Relaxed structures from a DFT study of an adlayer of Cp on Ni/Si-terminated NiSi(111)

They can include metastable forms and reference structures, such as a clean host or a free molecule. Learned potentials proposed many of the starting structures, and made any amorphous part.

A slab (C30H30Ni56Si64), relaxed in rev-vdW-DF2 with the first 68 atoms held:
180
Lattice="12.7812 0 0 -2.3901 12.0786 0 0 0 27.5" pbc="T T F"
Si 12.391 1.375 6
Si 5.402 4.395 6
Si 11.195 7.415 6
Si 4.207 10.434 6
Ni 7.761 0.351 6.214
Ni 0.773 3.371 6.214
Ni 6.566 6.391 6.214
Ni -0.422 9.41 6.214
Si 2.795 2.331 6.349
Si 8.588 5.351 6.349
Si 1.6 8.37 6.349
Si 7.393 11.39 6.349
Si 8.068 2.721 6.425
Si 1.08 5.741 6.425
Si 6.873 8.76 6.425
Si -0.115 11.78 6.425
Ni 10.09 1.681 6.56
Ni 3.102 4.701 6.56
Ni 8.895 7.721 6.56
Ni 1.907 10.74 6.56
Si 5.46 0.657 6.774
Si 11.253 3.677 6.774
Si 4.265 6.697 6.774
Si 10.058 9.716 6.774
Ni 4.741 2.824 7.511
Ni 10.534 5.844 7.511
Ni 3.546 8.863 7.511
Ni 9.339 11.883 7.511
Ni 1.213 1.257 7.78
Ni 7.007 4.277 7.78
Ni 0.018 7.296 7.78
Ni 5.811 10.316 7.78
Si 7.483 0.404 8.517
Si 0.494 3.424 8.517
Si 6.288 6.443 8.517
Si -0.701 9.463 8.517
Ni 8.646 2.4 8.731
Ni 1.658 5.42 8.731
Ni 7.451 8.439 8.731
Ni 0.463 11.459 8.731
Si 10.668 1.36 8.866
Si 3.16 1.75 8.942
Si 3.68 4.379 8.866
Si 8.953 4.77 8.942
Si 9.473 7.399 8.866
Si 1.965 7.789 8.942
Si 2.485 10.419 8.866
Si 7.758 10.809 8.942
Ni 5.182 0.71 9.077
Ni 10.975 3.73 9.077
Ni 3.987 6.749 9.077
Ni 9.78 9.769 9.077
Si 6.345 2.706 9.291
Si -0.643 5.725 9.291
Si 5.15 8.745 9.291
Si -1.838 11.765 9.291
Ni -0.167 1.853 10.028
Ni 5.627 4.873 10.028
Ni -1.362 7.892 10.028
Ni 4.432 10.912 10.028
Ni 9.087 0.286 10.296
Ni 2.099 3.305 10.296
Ni 7.892 6.325 10.296
Ni 0.903 9.345 10.296
Si 8.368 2.453 11.033
Si 1.38 5.472 11.033
Si 7.173 8.492 11.033
Si 0.185 11.512 11.033
Ni 3.734 1.442 11.234
Ni 2.549 7.473 11.237
Si 5.706 0.363 11.381
Si 11.541 3.42 11.364
Ni 9.532 4.488 11.39
Si 4.496 6.362 11.441
Si 10.309 9.44 11.384
Si 2.847 9.829 11.433
Ni 8.315 10.524 11.41
Si 11.081 0.759 11.479
Si 4.036 3.791 11.466
Si 9.88 6.797 11.522
Ni 6.071 2.722 11.571
Ni 4.864 8.737 11.561
Si 1.479 1.69 11.695
Si 7.227 4.734 11.705
Si 0.295 7.721 11.661
Ni -2.069 11.793 11.75
Ni -0.874 5.757 11.761
Si 6.004 10.787 11.806
Ni 0.735 3.799 12.507
Ni -0.484 9.822 12.489
Ni 7.592 0.878 12.598
Ni 6.395 6.909 12.575
Ni 9.925 2.336 12.722
Ni 8.684 8.335 12.78
Ni 1.646 11.239 12.946
Ni 2.879 5.213 12.997
Si 3.498 1.344 13.58
Si 2.315 7.377 13.576
Ni 3.415 9.425 13.625
Ni 4.632 3.369 13.661
Ni 11.52 0.538 13.816
Si 11.867 2.82 13.839
Si 0.544 5.549 13.847
Ni -0.154 7.668 13.788
Si -0.624 11.597 13.812
Ni 1.062 1.658 13.862
Si 9.061 4.194 13.862
Ni 6.832 4.699 13.857
Ni 10.284 6.574 13.875
Si 5.585 8.586 13.947
Si 10.657 8.84 13.851
Si 7.893 10.27 13.857
Si 3.589 11.78 13.914
Si 6.76 2.507 14.055
Si 4.828 5.67 14.112
Ni 5.66 10.817 14.058
Si 9.283 0.757 14.184
Si 8 6.676 14.244
Si 2.453 3.398 14.426
Si 1.24 9.419 14.366
C 11.524 3.859 15.425
C 10.37 9.929 15.424
C -0.356 5.124 15.503
C 8.91 10.432 15.548
C -1.5 11.185 15.468
C -0.044 0.289 15.568
C 10.052 4.333 15.558
C 11.463 6.285 15.633
C 6.123 0.36 15.714
C 7.056 1.595 15.75
C 5.822 7.79 15.69
C 9.01 11.925 15.727
C 10.133 5.821 15.773
C 8.495 1.034 15.917
C 4.892 6.564 15.866
C 7.24 7.227 15.972
H 0.312 1.191 16.082
H 5.169 0.484 16.236
H 3.878 6.855 16.174
H -0.99 7.191 16.152
C 4.586 11.288 16.16
H 11.754 3.166 16.252
C 0.934 9.333 16.328
H 10.594 9.267 16.284
H -0.823 11.191 16.332
C 5.901 11.654 16.27
H 10.718 0.391 16.379
H 4.778 3.08 16.369
C 2.573 3.635 16.414
H 9.507 3.805 16.36
H 0.329 5.111 16.365
H 9.426 6.342 16.416
H 7.912 7.986 16.407
H -0.159 9.195 16.379
H 8.373 9.925 16.367
H 4.175 10.32 16.439
H 2.664 4.735 16.489
H 5.574 8.548 16.459
H 9.096 1.604 16.644
H 6.808 2.27 16.589
H 1.542 7.143 16.566
H 6.672 11.015 16.695
C 3.807 2.906 16.823
C 5.649 5.73 16.857
C 6.943 6.089 16.911
C 1.659 8.169 16.912
H 1.051 11.505 17.026
C 1.39 10.479 17.158
C 1.529 3.054 17.305
H 0.499 3.388 17.363
H 5.204 4.91 17.42
H 7.698 5.596 17.528
C 3.497 1.983 17.776
C 2.456 8.601 17.929
C 2.082 2.079 18.078
C 2.282 10.035 18.085
H 4.198 1.3 18.256
H 3.113 7.979 18.537
H 1.556 1.475 18.818
H 2.801 10.649 18.822

A slab (C35H35Ni56Si64), relaxed in rev-vdW-DF2 with the first 68 atoms held:
190
Lattice="12.7812 0 0 -2.3901 12.0786 0 0 0 27.5" pbc="T T F"
Si 12.391 1.375 6
Si 5.402 4.395 6
Si 11.195 7.415 6
Si 4.207 10.434 6
Ni 7.761 0.351 6.214
Ni 0.773 3.371 6.214
Ni 6.566 6.391 6.214
Ni -0.422 9.41 6.214
Si 2.795 2.331 6.349
Si 8.588 5.351 6.349
Si 1.6 8.37 6.349
Si 7.393 11.39 6.349
Si 8.068 2.721 6.425
Si 1.08 5.741 6.425
Si 6.873 8.76 6.425
Si -0.115 11.78 6.425
Ni 10.09 1.681 6.56
Ni 3.102 4.701 6.56
Ni 8.895 7.721 6.56
Ni 1.907 10.74 6.56
Si 5.46 0.657 6.774
Si 11.253 3.677 6.774
Si 4.265 6.697 6.774
Si 10.058 9.716 6.774
Ni 4.741 2.824 7.511
Ni 10.534 5.844 7.511
Ni 3.546 8.863 7.511
Ni 9.339 11.883 7.511
Ni 1.213 1.257 7.78
Ni 7.007 4.277 7.78
Ni 0.018 7.296 7.78
Ni 5.811 10.316 7.78
Si 7.483 0.404 8.517
Si 0.494 3.424 8.517
Si 6.288 6.443 8.517
Si -0.701 9.463 8.517
Ni 8.646 2.4 8.731
Ni 1.658 5.42 8.731
Ni 7.451 8.439 8.731
Ni 0.463 11.459 8.731
Si 10.668 1.36 8.866
Si 3.16 1.75 8.942
Si 3.68 4.379 8.866
Si 8.953 4.77 8.942
Si 9.473 7.399 8.866
Si 1.965 7.789 8.942
Si 2.485 10.419 8.866
Si 7.758 10.809 8.942
Ni 5.182 0.71 9.077
Ni 10.975 3.73 9.077
Ni 3.987 6.749 9.077
Ni 9.78 9.769 9.077
Si 6.345 2.706 9.291
Si -0.643 5.725 9.291
Si 5.15 8.745 9.291
Si -1.838 11.765 9.291
Ni -0.167 1.853 10.028
Ni 5.627 4.873 10.028
Ni -1.362 7.892 10.028
Ni 4.432 10.912 10.028
Ni 9.087 0.286 10.296
Ni 2.099 3.305 10.296
Ni 7.892 6.325 10.296
Ni 0.903 9.345 10.296
Si 8.368 2.453 11.033
Si 1.38 5.472 11.033
Si 7.173 8.492 11.033
Si 0.185 11.512 11.033
Ni 3.743 1.433 11.23
Ni 9.523 4.486 11.286
Ni 2.541 7.487 11.319
Si 5.74 0.372 11.36
Si 11.03 0.803 11.385
Si 4.067 3.761 11.438
Si 9.855 6.805 11.401
Si 2.861 9.821 11.39
Ni 8.319 10.524 11.361
Ni 6.102 2.699 11.543
Si 11.547 3.407 11.456
Si 4.538 6.385 11.462
Si 10.32 9.416 11.452
Ni -0.893 5.733 11.566
Ni 4.881 8.73 11.569
Ni -2.109 11.767 11.555
Si 1.465 1.71 11.723
Si 7.238 4.734 11.74
Si 0.254 7.744 11.727
Si 6.03 10.752 11.803
Ni 7.663 0.859 12.567
Ni -0.545 9.938 12.643
Ni 0.666 3.922 12.707
Ni 6.45 6.927 12.687
Ni 9.879 2.381 12.774
Ni 2.917 5.277 12.798
Ni 8.699 8.316 12.769
Ni 1.72 11.33 12.775
Ni 11.553 0.384 13.513
Si 3.395 1.295 13.6
Ni 4.736 3.293 13.593
Ni 10.384 6.386 13.568
Ni 3.357 9.456 13.552
Si 3.61 11.838 13.829
Ni 1.111 1.697 13.879
Ni 6.945 4.717 13.926
Si 4.868 5.586 13.918
Ni -0.11 7.695 13.888
Si 7.97 10.392 13.905
Si 7.037 2.525 14.014
Si 11.833 2.61 13.953
Si 2.26 7.352 14.005
Si 5.425 8.543 14.017
Si 10.626 8.633 13.957
Ni 5.621 10.758 14.02
Si -1.514 11.585 13.951
Si 9.334 4.318 14.133
Si -0.352 5.502 14.088
Si 9.386 0.636 14.171
Si 1.147 9.627 14.241
Si 2.535 3.508 14.293
Si 8.211 6.633 14.312
C 6.121 0.474 15.609
C 4.453 6.417 15.572
C 10.172 9.55 15.568
C 7.199 1.575 15.707
C 11.505 3.364 15.66
C 8.72 10.032 15.715
C -1.79 10.839 15.743
C 3.013 6.874 15.848
C 5.268 7.703 15.808
C 8.554 0.822 15.899
C -0.443 4.646 15.872
C 10.072 3.818 15.979
H 5.163 0.73 16.067
H 0.599 4.447 16.133
H 2.314 6.082 16.138
H 6.311 7.516 16.071
H 8.033 9.258 16.078
H -0.784 10.692 16.134
C 4.404 11.302 16.052
H 7.181 4.483 16.199
H 2.185 9.268 16.217
C 1.131 9.639 16.196
C 5.765 11.463 16.156
H 9.422 3.007 16.319
C 2.722 3.511 16.27
H 9.271 6.222 16.264
C 8.201 6.527 16.314
H 3.87 10.395 16.327
H 11.793 2.602 16.414
H 4.992 3.713 16.433
H 4.744 5.716 16.375
H 0.09 7.621 16.364
H 10.424 8.865 16.401
H 7.001 2.245 16.563
H 2.471 4.539 16.581
H 6.417 10.714 16.598
C 8.87 11.205 16.627
C 10.137 11.668 16.619
H 9.181 1.245 16.696
C 4.094 3.199 16.763
C 7.342 5.399 16.774
C 0.286 8.589 16.827
H 0.785 2.493 16.931
C 4.517 8.322 16.92
C 1.866 2.534 17.003
C 11.589 5.328 16.959
C 3.255 7.833 16.969
C 10.339 4.82 17.058
H 1.644 11.681 17.074
H 0.104 0.467 17.156
C 1.117 10.741 17.191
H 8.069 11.659 17.205
C 8.147 7.472 17.464
H -0.771 6.092 17.613
H 8.774 8.351 17.58
H 4.953 9.018 17.639
C 4.022 2.202 17.691
C 2.641 1.788 17.836
H 9.63 5.068 17.847
H 2.531 8.046 17.756
C 6.827 5.675 18.006
C -0.131 9.017 18.051
H 4.864 1.786 18.247
C 0.403 10.343 18.284
C 7.354 6.948 18.446
H 2.284 1.015 18.512
H 6.147 5.042 18.576
H -0.758 8.462 18.75
H 0.252 10.919 19.197
H 7.181 7.394 19.425

A slab (C35H35Ni56Si64), relaxed in rev-vdW-DF2 with the first 68 atoms held:
190
Lattice="12.7812 0 0 -2.3901 12.0786 0 0 0 27.5" pbc="T T F"
Si 12.391 1.375 6
Si 5.402 4.395 6
Si 11.195 7.415 6
Si 4.207 10.434 6
Ni 7.761 0.351 6.214
Ni 0.773 3.371 6.214
Ni 6.566 6.391 6.214
Ni -0.422 9.41 6.214
Si 2.795 2.331 6.349
Si 8.588 5.351 6.349
Si 1.6 8.37 6.349
Si 7.393 11.39 6.349
Si 8.068 2.721 6.425
Si 1.08 5.741 6.425
Si 6.873 8.76 6.425
Si -0.115 11.78 6.425
Ni 10.09 1.681 6.56
Ni 3.102 4.701 6.56
Ni 8.895 7.721 6.56
Ni 1.907 10.74 6.56
Si 5.46 0.657 6.774
Si 11.253 3.677 6.774
Si 4.265 6.697 6.774
Si 10.058 9.716 6.774
Ni 4.741 2.824 7.511
Ni 10.534 5.844 7.511
Ni 3.546 8.863 7.511
Ni 9.339 11.883 7.511
Ni 1.213 1.257 7.78
Ni 7.007 4.277 7.78
Ni 0.018 7.296 7.78
Ni 5.811 10.316 7.78
Si 7.483 0.404 8.517
Si 0.494 3.424 8.517
Si 6.288 6.443 8.517
Si -0.701 9.463 8.517
Ni 8.646 2.4 8.731
Ni 1.658 5.42 8.731
Ni 7.451 8.439 8.731
Ni 0.463 11.459 8.731
Si 10.668 1.36 8.866
Si 3.16 1.75 8.942
Si 3.68 4.379 8.866
Si 8.953 4.77 8.942
Si 9.473 7.399 8.866
Si 1.965 7.789 8.942
Si 2.485 10.419 8.866
Si 7.758 10.809 8.942
Ni 5.182 0.71 9.077
Ni 10.975 3.73 9.077
Ni 3.987 6.749 9.077
Ni 9.78 9.769 9.077
Si 6.345 2.706 9.291
Si -0.643 5.725 9.291
Si 5.15 8.745 9.291
Si -1.838 11.765 9.291
Ni -0.167 1.853 10.028
Ni 5.627 4.873 10.028
Ni -1.362 7.892 10.028
Ni 4.432 10.912 10.028
Ni 9.087 0.286 10.296
Ni 2.099 3.305 10.296
Ni 7.892 6.325 10.296
Ni 0.903 9.345 10.296
Si 8.368 2.453 11.033
Si 1.38 5.472 11.033
Si 7.173 8.492 11.033
Si 0.185 11.512 11.033
Ni 3.743 1.43 11.22
Ni 9.526 4.483 11.281
Ni 2.542 7.488 11.343
Si 5.741 0.37 11.362
Si 11.027 0.807 11.382
Si 4.069 3.756 11.426
Si 9.861 6.797 11.403
Si 2.859 9.824 11.392
Ni 8.316 10.524 11.37
Ni 6.102 2.696 11.535
Si 11.551 3.407 11.462
Si 4.541 6.388 11.459
Si 10.318 9.413 11.454
Ni -0.889 5.731 11.567
Ni 4.879 8.734 11.573
Ni -2.113 11.765 11.552
Si 1.459 1.713 11.729
Si 7.242 4.73 11.739
Si 0.252 7.746 11.731
Si 6.024 10.757 11.806
Ni 7.654 0.864 12.576
Ni -0.543 9.938 12.642
Ni 0.67 3.922 12.709
Ni 6.46 6.928 12.684
Ni 9.88 2.384 12.782
Ni 2.921 5.257 12.786
Ni 8.698 8.299 12.762
Ni 1.718 11.335 12.775
Ni 11.539 0.383 13.507
Si 3.412 1.317 13.567
Ni 4.743 3.296 13.582
Ni 10.398 6.373 13.573
Ni 3.348 9.469 13.555
Ni 1.125 1.704 13.891
Ni 6.968 4.712 13.926
Si 4.894 5.573 13.879
Ni -0.108 7.698 13.896
Si 10.627 8.618 13.949
Si 7.945 10.39 13.891
Si -1.537 11.583 13.925
Si 3.591 11.856 13.852
Si 7.03 2.524 14.026
Si 11.839 2.608 13.957
Si 2.244 7.377 13.982
Si 5.416 8.55 14.018
Ni 5.603 10.767 14.022
Si -0.33 5.504 14.108
Si 9.376 0.639 14.179
Si 9.365 4.308 14.165
Si 2.546 3.533 14.337
Si 8.225 6.621 14.32
Si 1.139 9.645 14.265
C 4.458 6.393 15.518
C 10.143 9.534 15.545
C 6.108 0.499 15.64
C 7.2 1.588 15.724
C 11.554 3.348 15.677
C 8.685 9.992 15.691
C -1.84 10.834 15.713
C 3.002 6.807 15.771
C 5.246 7.685 15.796
C 8.548 0.823 15.911
C -0.374 4.62 15.878
C 10.126 3.813 16.01
H 2.338 5.969 16.016
H 8.006 9.206 16.04
H 5.157 0.767 16.107
H 0.671 4.402 16.135
H 6.285 7.51 16.084
H -0.836 10.693 16.109
C 4.381 11.324 16.09
H 1.953 1.156 16.241
H 3.943 2.961 16.195
H 7.177 4.466 16.208
C 1.125 9.739 16.229
C 5.743 11.469 16.174
H 4.758 5.667 16.299
H 9.274 6.209 16.284
C 8.203 6.511 16.326
H 2.179 9.379 16.278
H 11.875 2.59 16.418
H 9.475 3.011 16.369
C 2.885 3.238 16.361
H 10.407 8.86 16.386
H 3.843 10.419 16.36
H 0.12 7.711 16.48
H 7.015 2.267 16.576
H 6.389 10.705 16.598
C 8.82 11.16 16.61
C 10.075 11.651 16.589
H 9.182 1.241 16.705
C 2.024 2.096 16.786
C 7.343 5.382 16.783
C 3.201 7.748 16.916
C 4.452 8.269 16.901
C 0.279 8.707 16.893
C 11.668 5.318 16.962
H 1.543 11.85 17.02
H 0.012 0.466 17.111
C 10.411 4.831 17.07
C 1.044 10.898 17.16
H 8.019 11.602 17.196
C 2.745 4.206 17.474
C 8.135 7.46 17.473
H 3.323 5.117 17.59
H -0.677 6.082 17.608
H 8.754 8.345 17.589
H 4.855 8.967 17.638
H 2.452 7.942 17.684
H 9.707 5.102 17.858
C 1.403 2.416 17.959
C 6.818 5.66 18.009
C -0.197 9.197 18.072
C 0.29 10.552 18.244
C 1.865 3.714 18.394
C 7.336 6.936 18.45
H 0.698 1.796 18.513
H 6.138 5.024 18.576
H -0.84 8.667 18.775
H 0.077 11.194 19.098
H 1.577 4.202 19.326
H 7.152 7.385 19.426

A slab (C35H35Ni56Si64), relaxed in rev-vdW-DF2 with the first 68 atoms held:
190
Lattice="12.7812 0 0 -2.3901 12.0786 0 0 0 27.5" pbc="T T F"
Si 12.391 1.375 6
Si 5.402 4.395 6
Si 11.195 7.415 6
Si 4.207 10.434 6
Ni 7.761 0.351 6.214
Ni 0.773 3.371 6.214
Ni 6.566 6.391 6.214
Ni -0.422 9.41 6.214
Si 2.795 2.331 6.349
Si 8.588 5.351 6.349
Si 1.6 8.37 6.349
Si 7.393 11.39 6.349
Si 8.068 2.721 6.425
Si 1.08 5.741 6.425
Si 6.873 8.76 6.425
Si -0.115 11.78 6.425
Ni 10.09 1.681 6.56
Ni 3.102 4.701 6.56
Ni 8.895 7.721 6.56
Ni 1.907 10.74 6.56
Si 5.46 0.657 6.774
Si 11.253 3.677 6.774
Si 4.265 6.697 6.774
Si 10.058 9.716 6.774
Ni 4.741 2.824 7.511
Ni 10.534 5.844 7.511
Ni 3.546 8.863 7.511
Ni 9.339 11.883 7.511
Ni 1.213 1.257 7.78
Ni 7.007 4.277 7.78
Ni 0.018 7.296 7.78
Ni 5.811 10.316 7.78
Si 7.483 0.404 8.517
Si 0.494 3.424 8.517
Si 6.288 6.443 8.517
Si -0.701 9.463 8.517
Ni 8.646 2.4 8.731
Ni 1.658 5.42 8.731
Ni 7.451 8.439 8.731
Ni 0.463 11.459 8.731
Si 10.668 1.36 8.866
Si 3.16 1.75 8.942
Si 3.68 4.379 8.866
Si 8.953 4.77 8.942
Si 9.473 7.399 8.866
Si 1.965 7.789 8.942
Si 2.485 10.419 8.866
Si 7.758 10.809 8.942
Ni 5.182 0.71 9.077
Ni 10.975 3.73 9.077
Ni 3.987 6.749 9.077
Ni 9.78 9.769 9.077
Si 6.345 2.706 9.291
Si -0.643 5.725 9.291
Si 5.15 8.745 9.291
Si -1.838 11.765 9.291
Ni -0.167 1.853 10.028
Ni 5.627 4.873 10.028
Ni -1.362 7.892 10.028
Ni 4.432 10.912 10.028
Ni 9.087 0.286 10.296
Ni 2.099 3.305 10.296
Ni 7.892 6.325 10.296
Ni 0.903 9.345 10.296
Si 8.368 2.453 11.033
Si 1.38 5.472 11.033
Si 7.173 8.492 11.033
Si 0.185 11.512 11.033
Ni 3.742 1.429 11.22
Ni 9.526 4.482 11.282
Ni 2.542 7.488 11.344
Si 5.74 0.369 11.362
Si 11.027 0.807 11.382
Si 4.069 3.755 11.425
Si 9.861 6.796 11.403
Si 2.859 9.824 11.391
Ni 8.316 10.524 11.37
Ni 6.102 2.695 11.535
Si 11.55 3.406 11.463
Si 4.541 6.388 11.458
Si 10.318 9.412 11.453
Ni -0.889 5.73 11.567
Ni 4.88 8.734 11.574
Ni -2.114 11.764 11.551
Si 1.459 1.713 11.728
Si 7.242 4.73 11.739
Si 0.251 7.745 11.73
Si 6.025 10.757 11.804
Ni 7.653 0.863 12.577
Ni -0.544 9.936 12.642
Ni 0.669 3.921 12.71
Ni 6.459 6.926 12.685
Ni 9.879 2.381 12.783
Ni 2.921 5.255 12.785
Ni 8.698 8.297 12.761
Ni 1.716 11.333 12.774
Ni 11.536 0.381 13.507
Si 3.412 1.316 13.565
Ni 4.741 3.295 13.581
Ni 10.397 6.37 13.574
Ni 3.346 9.466 13.555
Ni 1.124 1.702 13.89
Ni 6.967 4.709 13.926
Si 4.894 5.571 13.878
Ni -0.11 7.695 13.895
Si 10.625 8.616 13.949
Si 7.943 10.387 13.89
Si -1.539 11.581 13.924
Si 3.59 11.851 13.852
Si 7.023 2.52 14.027
Si 11.838 2.605 13.957
Si 2.243 7.375 13.98
Si 5.412 8.545 14.02
Ni 5.602 10.762 14.018
Si -0.332 5.5 14.109
Si 9.372 0.636 14.181
Si 9.364 4.305 14.165
Si 2.543 3.53 14.336
Si 8.224 6.619 14.32
Si 1.138 9.642 14.264
C 4.454 6.387 15.518
C 10.142 9.533 15.545
C 6.101 0.494 15.642
C 7.192 1.584 15.725
C 11.553 3.343 15.678
C 8.683 9.99 15.69
C -1.843 10.835 15.712
C 2.998 6.801 15.768
C 5.241 7.68 15.798
C 8.54 0.818 15.912
C -0.377 4.615 15.88
C 10.124 3.808 16.01
H 2.333 5.963 16.01
H 8.004 9.204 16.04
H 5.146 0.763 16.102
H 0.669 4.397 16.137
H 6.28 7.507 16.088
H -0.839 10.694 16.111
C 4.373 11.321 16.097
H 2.003 1.138 16.232
H 3.954 2.989 16.191
H 7.174 4.463 16.206
C 1.118 9.724 16.229
C 5.734 11.465 16.178
H 4.753 5.661 16.299
H 9.272 6.203 16.283
C 8.201 6.507 16.325
H 2.171 9.361 16.276
H 11.874 2.585 16.419
H 9.473 3.004 16.367
C 2.89 3.241 16.36
H 10.405 8.86 16.386
H 3.834 10.415 16.366
H 0.107 7.697 16.459
H 7.008 2.263 16.576
H 6.381 10.701 16.6
C 8.816 11.16 16.607
C 10.07 11.654 16.583
H 9.174 1.238 16.706
C 2.057 2.077 16.781
C 7.341 5.378 16.781
C 3.194 7.74 16.916
C 4.445 8.262 16.903
C 0.268 8.689 16.881
C 11.665 5.311 16.965
H 1.549 11.824 17.044
H 0.004 0.475 17.098
C 10.408 4.823 17.071
C 1.041 10.874 17.171
H 8.014 11.603 17.19
C 2.73 4.2 17.479
C 8.134 7.456 17.472
H 3.287 5.124 17.596
H -0.681 6.074 17.612
H 8.754 8.339 17.588
H 4.846 8.959 17.642
H 2.445 7.932 17.683
H 9.703 5.093 17.858
C 1.433 2.376 17.96
C 6.816 5.656 18.008
C -0.208 9.169 18.064
C 0.284 10.52 18.25
C 1.866 3.682 18.399
C 7.334 6.932 18.448
H 0.748 1.735 18.514
H 6.135 5.02 18.574
H -0.855 8.635 18.761
H 0.074 11.153 19.112
H 1.57 4.157 19.334
H 7.151 7.38 19.424

A slab (C40H40Ni56Si64), relaxed in rev-vdW-DF2 with the first 68 atoms held:
200
Lattice="12.7812 0 0 -2.3901 12.0786 0 0 0 27.5" pbc="T T F"
Si 12.391 1.375 6
Si 5.402 4.395 6
Si 11.195 7.415 6
Si 4.207 10.434 6
Ni 7.761 0.351 6.214
Ni 0.773 3.371 6.214
Ni 6.566 6.391 6.214
Ni -0.422 9.41 6.214
Si 2.795 2.331 6.349
Si 8.588 5.351 6.349
Si 1.6 8.37 6.349
Si 7.393 11.39 6.349
Si 8.068 2.721 6.425
Si 1.08 5.741 6.425
Si 6.873 8.76 6.425
Si -0.115 11.78 6.425
Ni 10.09 1.681 6.56
Ni 3.102 4.701 6.56
Ni 8.895 7.721 6.56
Ni 1.907 10.74 6.56
Si 5.46 0.657 6.774
Si 11.253 3.677 6.774
Si 4.265 6.697 6.774
Si 10.058 9.716 6.774
Ni 4.741 2.824 7.511
Ni 10.534 5.844 7.511
Ni 3.546 8.863 7.511
Ni 9.339 11.883 7.511
Ni 1.213 1.257 7.78
Ni 7.007 4.277 7.78
Ni 0.018 7.296 7.78
Ni 5.811 10.316 7.78
Si 7.483 0.404 8.517
Si 0.494 3.424 8.517
Si 6.288 6.443 8.517
Si -0.701 9.463 8.517
Ni 8.646 2.4 8.731
Ni 1.658 5.42 8.731
Ni 7.451 8.439 8.731
Ni 0.463 11.459 8.731
Si 10.668 1.36 8.866
Si 3.16 1.75 8.942
Si 3.68 4.379 8.866
Si 8.953 4.77 8.942
Si 9.473 7.399 8.866
Si 1.965 7.789 8.942
Si 2.485 10.419 8.866
Si 7.758 10.809 8.942
Ni 5.182 0.71 9.077
Ni 10.975 3.73 9.077
Ni 3.987 6.749 9.077
Ni 9.78 9.769 9.077
Si 6.345 2.706 9.291
Si -0.643 5.725 9.291
Si 5.15 8.745 9.291
Si -1.838 11.765 9.291
Ni -0.167 1.853 10.028
Ni 5.627 4.873 10.028
Ni -1.362 7.892 10.028
Ni 4.432 10.912 10.028
Ni 9.087 0.286 10.296
Ni 2.099 3.305 10.296
Ni 7.892 6.325 10.296
Ni 0.903 9.345 10.296
Si 8.368 2.453 11.033
Si 1.38 5.472 11.033
Si 7.173 8.492 11.033
Si 0.185 11.512 11.033
Ni 3.733 1.454 11.339
Ni 9.526 4.474 11.338
Ni 2.538 7.494 11.339
Ni 8.331 10.514 11.338
Si 5.735 0.356 11.444
Si 11.05 0.763 11.378
Si 11.528 3.376 11.445
Si 4.062 3.782 11.376
Si 4.54 6.396 11.444
Si 9.855 6.803 11.378
Si 10.333 9.416 11.445
Si 2.867 9.822 11.376
Ni 6.089 2.691 11.555
Ni -0.899 5.711 11.555
Ni 4.894 8.73 11.555
Ni -2.094 11.75 11.555
Si 1.441 1.7 11.729
Si 7.234 4.72 11.73
Si 0.246 7.74 11.729
Si 6.039 10.759 11.73
Ni 7.647 0.872 12.667
Ni 0.658 3.893 12.668
Ni 6.452 6.911 12.667
Ni -0.537 9.932 12.668
Ni 9.889 2.266 12.754
Ni 2.901 5.284 12.752
Ni 8.694 8.306 12.754
Ni 1.706 11.323 12.752
Ni 11.566 0.317 13.524
Ni 4.577 3.335 13.522
Ni 10.371 6.357 13.524
Ni 3.382 9.374 13.522
Ni 1.116 1.639 13.894
Si 11.847 2.557 13.87
Ni 6.911 4.658 13.896
Si 4.859 5.574 13.865
Ni -0.079 7.678 13.894
Si 10.652 8.597 13.87
Ni 5.716 10.697 13.896
Si 3.664 11.614 13.865
Si 3.465 1.289 13.982
Si 6.629 2.461 14.037
Si 9.262 4.31 13.985
Si -0.358 5.482 14.041
Si 2.27 7.329 13.982
Si 5.434 8.5 14.037
Si 8.067 10.349 13.985
Si -1.553 11.521 14.041
Si 9.382 0.565 14.283
Si 2.393 3.583 14.283
Si 8.187 6.604 14.283
Si 1.198 9.622 14.283
C 5.65 0.314 15.529
C 11.447 3.337 15.534
C 4.455 6.354 15.528
C 10.251 9.376 15.534
C 4.203 0.743 15.781
C 6.449 1.601 15.807
C 10 3.767 15.786
C -0.536 4.625 15.812
C 3.008 6.783 15.781
C 5.254 7.64 15.806
C 8.805 9.806 15.787
C -1.731 10.664 15.812
H 9.318 2.943 16.012
H 2.326 5.96 16.007
H 8.123 8.982 16.012
H 1.131 11.998 16.007
H 1.253 1.426 16.114
H 7.484 1.424 16.105
H 0.499 4.449 16.111
H 7.073 4.428 16.101
H 0.061 7.463 16.113
H 6.289 7.463 16.105
H -0.696 10.488 16.111
H 5.877 10.468 16.102
H 10.408 0.066 16.222
H 3.419 3.072 16.215
H 9.213 6.105 16.222
H 2.224 9.113 16.216
C 9.347 0.403 16.281
H 11.733 2.593 16.305
C 2.361 3.423 16.279
H 4.742 5.609 16.298
C 8.151 6.441 16.281
H 10.538 8.632 16.305
C 1.166 9.463 16.279
H 3.547 11.648 16.298
C 1.468 2.315 16.716
C 7.266 5.322 16.705
C 0.274 8.353 16.715
C 6.071 11.362 16.705
C 4.416 1.671 16.936
C 5.658 2.211 16.897
C 10.213 4.695 16.94
C 11.454 5.236 16.901
C 3.222 7.71 16.936
C 4.464 8.251 16.897
C 9.017 10.734 16.941
C 10.259 11.275 16.901
C 9.339 1.299 17.473
C 2.378 4.323 17.469
C 8.142 7.337 17.473
C 1.181 10.361 17.469
H 9.996 2.15 17.621
H 6.06 2.931 17.609
H 3.048 5.165 17.607
H -0.926 5.958 17.612
H 8.799 8.189 17.622
H 4.865 8.971 17.609
H 1.85 11.205 17.608
H -2.122 11.997 17.612
H 3.687 1.84 17.729
H 9.483 4.865 17.733
H 2.492 7.879 17.729
H 8.288 10.904 17.733
C 0.994 2.566 17.97
C 6.771 5.565 17.952
C -0.202 8.604 17.969
C 5.576 11.606 17.953
C 8.538 0.761 18.439
C 1.585 3.796 18.447
C 7.342 6.799 18.439
C 0.387 9.833 18.446
H 0.299 1.947 18.537
H 6.074 4.937 18.507
H -0.898 7.983 18.534
H 4.88 10.978 18.508
H 8.39 1.171 19.438
H 1.457 4.208 19.447
H 7.193 7.209 19.438
H 0.257 10.246 19.447
